Relaxed structures: P63/m Nb3Te4(10-10) on Fm-3m Al(100)

3 cells of Nb3Te4(10-10) on 16 of Al(100), with [0001] along [011]; the film is strained by +4.6% and +2.8% in the plane and −3.4% along its normal. The learned potential PET-MAD placed the film on the substrate, for up to three pairs of terminations. DFT then relaxed up to 6 Å on each side of the interface, with the rest of the substrate held and the rest of the film rigid, and the same atoms of each slab alone.

The interface (96 Al, 36 Nb and 48 Te atoms), relaxed in r2SCAN+rVV10:
180
Lattice="11.2508 0 0 0 11.2508 0 0 0 43.2" pbc="T T F"
Al 1.404 1.403 7.363
Al 4.217 1.403 7.363
Al 7.029 1.403 7.363
Al 9.842 1.403 7.363
Al 1.404 4.216 7.363
Al 4.217 4.216 7.363
Al 7.029 4.216 7.363
Al 9.842 4.216 7.363
Al 1.404 7.028 7.363
Al 4.217 7.028 7.363
Al 7.029 7.028 7.363
Al 9.842 7.028 7.363
Al 1.404 9.841 7.363
Al 4.217 9.841 7.363
Al 7.029 9.841 7.363
Al 9.842 9.841 7.363
Al 2.81 2.811 9.393
Al 5.623 2.811 9.393
Al 8.435 2.811 9.393
Al 11.248 2.811 9.393
Al 2.81 5.624 9.393
Al 5.623 5.624 9.393
Al 8.435 5.624 9.393
Al 11.248 5.624 9.393
Al 2.81 8.436 9.393
Al 5.623 8.436 9.393
Al 8.435 8.436 9.393
Al 11.248 8.436 9.393
Al 2.81 11.249 9.393
Al 5.623 11.249 9.393
Al 8.435 11.249 9.393
Al 11.248 11.249 9.393
Al 1.406 1.406 11.407
Al 4.219 1.406 11.407
Al 7.031 1.406 11.407
Al 9.844 1.406 11.407
Al 1.406 4.219 11.407
Al 4.219 4.219 11.407
Al 7.031 4.219 11.407
Al 9.844 4.219 11.407
Al 1.406 7.031 11.407
Al 4.219 7.031 11.407
Al 7.031 7.031 11.407
Al 9.844 7.031 11.407
Al 1.406 9.844 11.407
Al 4.219 9.844 11.407
Al 7.031 9.844 11.407
Al 9.844 9.844 11.407
Al 0.005 0.013 13.423
Al 8.433 0.013 13.424
Al 0.006 2.808 13.446
Al 8.432 2.808 13.446
Al 0.014 5.623 13.442
Al 8.423 5.623 13.443
Al 0.008 8.43 13.433
Al 8.43 8.43 13.433
Al 2.821 2.801 13.461
Al 5.617 2.801 13.461
Al 2.826 5.625 13.468
Al 5.612 5.625 13.469
Al 2.823 8.449 13.453
Al 5.615 8.45 13.454
Al 2.825 11.245 13.455
Al 5.613 11.244 13.455
Al 9.842 9.889 15.394
Al 1.427 1.403 15.544
Al 7.011 1.402 15.545
Al 9.844 1.425 15.524
Al 1.417 4.196 15.506
Al 4.219 4.19 15.526
Al 7.021 4.196 15.507
Al 9.844 4.195 15.485
Al 1.415 7.023 15.519
Al 7.022 7.024 15.52
Al 9.844 6.976 15.485
Al 1.468 9.875 15.477
Al 6.97 9.875 15.482
Al 4.219 1.37 15.601
Al 4.218 7.065 15.573
Al 4.219 9.862 15.687
Al 8.492 8.459 17.31
Al 11.198 8.458 17.304
Al 8.441 0.031 17.469
Al 11.245 0.029 17.462
Al -0.001 2.83 17.547
Al 8.44 2.831 17.547
Al 2.791 5.585 17.479
Al 5.645 5.585 17.478
Al 8.458 5.563 17.526
Al 11.232 5.562 17.527
Al 2.807 2.816 17.578
Al 5.633 2.815 17.579
Al 2.682 8.46 17.636
Al 5.75 8.459 17.64
Al 2.739 0.007 17.801
Al 5.694 0.006 17.805
Nb 0.618 9.684 19.587
Nb 4.209 9.688 19.597
Nb 7.791 9.684 19.584
Te 4.205 6.898 20.038
Te 0.444 6.946 20.064
Te 7.967 6.946 20.065
Te 9.83 11.164 20.85
Te 2.378 11.229 21.013
Te 6.034 11.23 21.016
Nb 2.371 8.409 21.509
Nb 6.041 8.409 21.51
Nb 9.83 8.423 21.496
Te 2.334 5.717 22.944
Te 6.078 5.717 22.944
Te 9.831 5.718 22.945
Te 0.451 2.246 23.446
Te 7.96 2.247 23.447
Te 4.205 2.289 23.47
Te 0.463 9.163 23.547
Te 7.947 9.163 23.547
Te 4.205 9.166 23.584
Nb 9.83 0.214 23.941
Nb 2.355 0.24 23.98
Nb 6.056 0.241 23.98
Nb 0.456 5.181 24.933
Nb 4.206 5.181 24.933
Nb 7.957 5.181 24.933
Nb 2.329 7.494 25.079
Nb 6.079 7.494 25.079
Nb 9.829 7.494 25.079
Nb 0.455 1.201 26.04
Nb 4.205 1.201 26.04
Nb 7.956 1.201 26.04
Te 2.329 3.497 26.442
Te 6.08 3.497 26.442
Te 9.83 3.497 26.442
Te 2.328 10.411 26.531
Te 6.078 10.411 26.531
Te 9.829 10.411 26.531
Te 0.455 6.955 27.077
Te 4.205 6.955 27.077
Te 7.955 6.955 27.077
Nb 0.456 4.201 28.536
Nb 4.206 4.201 28.536
Nb 7.956 4.201 28.536
Te 0.453 1.439 28.957
Te 4.204 1.439 28.957
Te 7.954 1.439 28.957
Te 2.329 5.608 30.049
Te 6.08 5.608 30.049
Te 9.83 5.608 30.049
Nb 2.329 2.847 30.47
Nb 6.079 2.847 30.47
Nb 9.83 2.847 30.47
Te 2.332 0.182 31.97
Te 6.082 0.182 31.97
Te 9.833 0.182 31.97
Te 0.457 8.073 32.266
Te 4.207 8.073 32.266
Te 7.958 8.073 32.266
Te 0.459 3.696 32.566
Te 4.209 3.696 32.566
Te 7.959 3.696 32.566
Nb 2.33 6.039 32.921
Nb 6.08 6.039 32.921
Nb 9.831 6.039 32.921
Nb 0.455 10.79 33.947
Nb 4.205 10.79 33.947
Nb 7.956 10.79 33.947
Nb 2.331 2.014 34.001
Nb 6.081 2.014 34.001
Nb 9.831 2.014 34.001
Nb 0.454 7.206 34.843
Nb 4.204 7.206 34.843
Nb 7.954 7.206 34.843
Te 2.331 5.252 35.608
Te 6.081 5.252 35.608
Te 9.831 5.252 35.608
Te 2.333 9.292 35.65
Te 6.084 9.292 35.65
Te 9.834 9.292 35.65
Te 0.455 1.46 35.952
Te 4.205 1.46 35.952
Te 7.956 1.46 35.952

The strained slab of P63/m Nb3Te4(10-10) alone (36 Nb and 48 Te atoms), relaxed in r2SCAN+rVV10:
84
Lattice="11.2508 0 0 0 11.2508 0 0 0 30.24" pbc="T T F"
Te 0.455 6.927 6.988
Te 4.205 6.927 6.988
Te 7.955 6.927 6.988
Nb 0.454 9.591 6.975
Nb 4.204 9.591 6.975
Nb 7.954 9.591 6.975
Te 2.329 11.188 8.222
Te 6.079 11.188 8.222
Te 9.829 11.188 8.222
Nb 2.329 8.345 8.607
Nb 6.08 8.345 8.607
Nb 9.83 8.345 8.607
Te 2.33 5.704 10.164
Te 6.08 5.704 10.164
Te 9.83 5.704 10.164
Te 0.454 2.236 10.691
Te 4.204 2.236 10.691
Te 7.954 2.236 10.691
Te 0.454 9.121 10.776
Te 4.204 9.121 10.776
Te 7.954 9.121 10.776
Nb 2.329 0.205 11.203
Nb 6.079 0.205 11.203
Nb 9.829 0.205 11.203
Nb 0.455 5.164 12.165
Nb 4.205 5.164 12.165
Nb 7.955 5.164 12.165
Nb 2.328 7.477 12.31
Nb 6.078 7.477 12.31
Nb 9.828 7.477 12.31
Nb 0.454 1.184 13.272
Nb 4.204 1.184 13.272
Nb 7.955 1.184 13.272
Te 2.328 3.479 13.673
Te 6.079 3.479 13.673
Te 9.829 3.479 13.673
Te 2.327 10.394 13.763
Te 6.077 10.394 13.763
Te 9.828 10.394 13.763
Te 0.454 6.937 14.309
Te 4.204 6.937 14.309
Te 7.954 6.937 14.309
Nb 0.455 4.184 15.768
Nb 4.205 4.184 15.768
Nb 7.955 4.184 15.768
Te 0.452 1.421 16.189
Te 4.202 1.421 16.189
Te 7.953 1.421 16.189
Te 2.328 5.59 17.28
Te 6.079 5.59 17.28
Te 9.829 5.59 17.28
Nb 2.328 2.829 17.701
Nb 6.078 2.829 17.701
Nb 9.829 2.829 17.701
Te 2.331 0.164 19.201
Te 6.081 0.164 19.201
Te 9.832 0.164 19.201
Te 0.456 8.055 19.498
Te 4.206 8.055 19.498
Te 7.957 8.055 19.498
Te 0.457 3.679 19.798
Te 4.208 3.679 19.798
Te 7.958 3.679 19.798
Nb 2.329 6.022 20.152
Nb 6.079 6.022 20.152
Nb 9.83 6.022 20.152
Nb 2.33 1.996 21.233
Nb 6.08 1.996 21.233
Nb 9.83 1.996 21.233
Nb 0.454 10.773 21.179
Nb 4.204 10.773 21.179
Nb 7.955 10.773 21.179
Nb 0.453 7.188 22.074
Nb 4.203 7.188 22.074
Nb 7.953 7.188 22.074
Te 2.33 5.235 22.84
Te 6.08 5.235 22.84
Te 9.83 5.235 22.84
Te 2.332 9.275 22.881
Te 6.083 9.275 22.881
Te 9.833 9.275 22.881
Te 0.454 1.443 23.183
Te 4.204 1.443 23.183
Te 7.955 1.443 23.183

The interface (96 Al, 36 Nb and 48 Te atoms), relaxed in r2SCAN+rVV10:
180
Lattice="11.2508 0 0 0 11.2508 0 0 0 43.2" pbc="T T F"
Al 1.404 1.403 7.37
Al 4.217 1.403 7.37
Al 7.029 1.403 7.37
Al 9.842 1.403 7.37
Al 1.404 4.216 7.37
Al 4.217 4.216 7.37
Al 7.029 4.216 7.37
Al 9.842 4.216 7.37
Al 1.404 7.028 7.37
Al 4.217 7.028 7.37
Al 7.029 7.028 7.37
Al 9.842 7.028 7.37
Al 1.404 9.841 7.37
Al 4.217 9.841 7.37
Al 7.029 9.841 7.37
Al 9.842 9.841 7.37
Al 2.81 2.811 9.399
Al 5.623 2.811 9.399
Al 8.435 2.811 9.399
Al 11.248 2.811 9.399
Al 2.81 5.624 9.399
Al 5.623 5.624 9.399
Al 8.435 5.624 9.399
Al 11.248 5.624 9.399
Al 2.81 8.436 9.399
Al 5.623 8.436 9.399
Al 8.435 8.436 9.399
Al 11.248 8.436 9.399
Al 2.81 11.249 9.399
Al 5.623 11.249 9.399
Al 8.435 11.249 9.399
Al 11.248 11.249 9.399
Al 1.406 1.406 11.413
Al 4.219 1.406 11.413
Al 7.031 1.406 11.413
Al 9.844 1.406 11.413
Al 1.406 4.219 11.413
Al 4.219 4.219 11.413
Al 7.031 4.219 11.413
Al 9.844 4.219 11.413
Al 1.406 7.031 11.413
Al 4.219 7.031 11.413
Al 7.031 7.031 11.413
Al 9.844 7.031 11.413
Al 1.406 9.844 11.413
Al 4.219 9.844 11.413
Al 7.031 9.844 11.413
Al 9.844 9.844 11.413
Al 0.001 2.791 13.428
Al 2.817 2.794 13.435
Al 5.626 2.801 13.437
Al 8.435 2.794 13.434
Al 0.001 5.643 13.411
Al 2.82 5.64 13.426
Al 5.625 5.648 13.438
Al 8.431 5.64 13.424
Al 0.001 8.474 13.445
Al 2.819 8.468 13.451
Al 5.625 8.459 13.45
Al 8.433 8.468 13.45
Al 0.001 11.248 13.458
Al 2.822 11.248 13.476
Al 5.625 11.246 13.499
Al 8.431 11.248 13.473
Al 1.398 4.227 15.413
Al 4.214 4.226 15.441
Al 7.037 4.225 15.438
Al 9.852 4.225 15.406
Al 1.407 7.091 15.437
Al 9.846 7.092 15.435
Al 4.218 7.067 15.483
Al 7.034 7.068 15.477
Al 1.416 1.377 15.569
Al 4.236 1.368 15.608
Al 7.015 1.369 15.606
Al 9.837 1.377 15.566
Al 1.422 9.886 15.608
Al 4.239 9.867 15.643
Al 7.017 9.869 15.637
Al 9.834 9.887 15.607
Al 2.764 5.648 17.343
Al 8.488 5.65 17.336
Al -0.001 5.681 17.342
Al 2.771 2.881 17.42
Al 5.627 2.897 17.432
Al 8.479 2.879 17.416
Al 11.248 2.865 17.378
Al 5.629 5.619 17.384
Al 5.631 8.35 17.544
Al -0.001 8.441 17.456
Al 2.763 8.405 17.545
Al 8.487 8.411 17.536
Al 0.01 0.015 17.657
Al 2.931 0.02 17.709
Al 8.342 0.022 17.698
Al 5.637 11.245 17.946
Te 3.783 5.465 19.927
Te 7.541 5.461 19.93
Te 0.038 5.403 20.011
Te 1.936 1.867 20.196
Te 9.38 1.9 20.206
Te 5.661 2.102 20.243
Te 1.942 8.904 20.196
Te 9.38 8.894 20.186
Te 5.662 8.827 20.256
Nb 3.953 11.156 20.641
Nb 7.385 11.164 20.641
Nb 0.013 11.138 20.673
Nb 1.957 4.94 21.902
Nb 5.662 4.88 21.859
Nb 9.369 4.932 21.9
Nb 3.749 7.317 21.961
Nb 7.578 7.314 21.961
Nb 0.034 7.358 21.962
Nb 1.917 0.858 22.773
Nb 5.666 0.861 22.751
Nb 9.4 0.86 22.773
Te 0.04 3.198 23.229
Te 3.785 3.189 23.25
Te 0.033 10.086 23.241
Te 3.792 10.087 23.223
Te 7.535 10.084 23.22
Te 7.535 3.191 23.252
Te 5.662 6.709 23.916
Te 1.897 6.761 23.961
Te 9.426 6.754 23.96
Nb 1.912 3.913 25.306
Nb 5.663 3.913 25.306
Nb 9.413 3.913 25.306
Te 1.91 1.15 25.727
Te 5.66 1.15 25.727
Te 9.41 1.15 25.727
Te 0.036 5.319 26.818
Te 3.786 5.319 26.818
Te 7.536 5.319 26.818
Nb 0.036 2.558 27.239
Nb 3.786 2.558 27.239
Nb 7.536 2.558 27.239
Te 0.038 11.052 28.701
Te 3.788 11.052 28.701
Te 7.539 11.052 28.701
Te 1.913 3.263 29.332
Te 5.663 3.263 29.332
Te 9.413 3.263 29.332
Te 1.913 7.594 29.251
Te 5.664 7.594 29.251
Te 9.414 7.594 29.251
Nb 0.037 5.553 29.745
Nb 3.788 5.553 29.745
Nb 7.538 5.553 29.745
Nb 1.913 10.518 30.698
Nb 5.663 10.518 30.698
Nb 9.413 10.518 30.698
Nb 0.035 1.58 30.844
Nb 3.785 1.58 30.844
Nb 7.536 1.58 30.844
Nb 1.91 6.527 31.805
Nb 5.66 6.527 31.805
Nb 9.41 6.527 31.805
Te 0.038 8.835 32.21
Te 3.788 8.835 32.21
Te 7.538 8.835 32.21
Te 0.035 4.491 32.319
Te 3.785 4.491 32.319
Te 7.535 4.491 32.319
Te 1.91 1.03 32.836
Te 5.66 1.03 32.836
Te 9.41 1.03 32.836
Nb 1.913 9.596 34.322
Nb 5.663 9.596 34.322
Nb 9.413 9.596 34.322
Te 1.912 6.716 34.799
Te 5.662 6.716 34.799
Te 9.412 6.716 34.799
Te 0.033 11.057 35.937
Te 3.784 11.057 35.937
Te 7.534 11.057 35.937
Nb 0.039 8.397 35.956
Nb 3.789 8.397 35.956
Nb 7.54 8.397 35.956

The strained slab of P63/m Nb3Te4(10-10) alone (36 Nb and 48 Te atoms), relaxed in r2SCAN+rVV10:
84
Lattice="11.2508 0 0 0 11.2508 0 0 0 30.24" pbc="T T F"
Te 0.04 5.4 7.02
Te 3.791 5.399 7.02
Te 7.541 5.399 7.02
Te 1.916 1.579 7.423
Te 5.666 1.581 7.423
Te 9.416 1.58 7.423
Te 1.915 8.778 7.399
Te 5.666 8.779 7.399
Te 9.416 8.778 7.398
Nb 0.041 10.867 8.172
Nb 3.792 10.867 8.172
Nb 7.542 10.867 8.172
Nb 1.916 4.786 8.961
Nb 5.666 4.782 8.96
Nb 9.416 4.786 8.961
Nb 0.039 7.274 9.089
Nb 3.788 7.273 9.089
Nb 7.543 7.272 9.089
Nb 1.914 0.746 10.116
Nb 5.665 0.746 10.116
Nb 9.416 0.746 10.116
Te 0.04 3.135 10.433
Te 3.789 3.134 10.433
Te 7.541 3.134 10.433
Te 0.039 9.958 10.745
Te 3.789 9.959 10.745
Te 7.54 9.959 10.745
Te 1.915 6.59 11.043
Te 5.665 6.589 11.042
Te 9.416 6.59 11.044
Nb 1.916 3.952 12.534
Nb 5.666 3.952 12.534
Nb 9.416 3.952 12.534
Te 1.913 1.189 12.955
Te 5.663 1.189 12.955
Te 9.414 1.189 12.955
Te 0.039 5.359 14.046
Te 3.789 5.359 14.046
Te 7.54 5.359 14.046
Nb 0.039 2.597 14.467
Nb 3.789 2.597 14.467
Nb 7.54 2.597 14.467
Te 0.042 11.091 15.929
Te 3.792 11.091 15.929
Te 7.542 11.091 15.929
Te 1.917 7.633 16.48
Te 5.667 7.633 16.48
Te 9.417 7.633 16.48
Te 1.916 3.302 16.561
Te 5.666 3.302 16.561
Te 9.416 3.302 16.561
Nb 0.041 5.592 16.973
Nb 3.791 5.592 16.973
Nb 7.541 5.592 16.973
Nb 1.916 10.557 17.926
Nb 5.666 10.557 17.926
Nb 9.416 10.557 17.926
Nb 0.039 1.619 18.072
Nb 3.789 1.619 18.072
Nb 7.539 1.619 18.072
Nb 1.913 6.566 19.033
Nb 5.663 6.566 19.033
Nb 9.414 6.566 19.033
Te 0.041 8.873 19.438
Te 3.791 8.873 19.438
Te 7.541 8.873 19.438
Te 0.038 4.53 19.547
Te 3.788 4.53 19.547
Te 7.538 4.53 19.547
Te 1.913 1.069 20.064
Te 5.663 1.069 20.064
Te 9.414 1.069 20.064
Nb 1.916 9.635 21.55
Nb 5.666 9.635 21.55
Nb 9.417 9.635 21.55
Te 1.915 6.755 22.027
Te 5.665 6.755 22.027
Te 9.416 6.755 22.027
Nb 0.042 8.436 23.184
Nb 3.792 8.436 23.184
Nb 7.543 8.436 23.184
Te 0.037 11.097 23.165
Te 3.787 11.097 23.165
Te 7.537 11.097 23.165
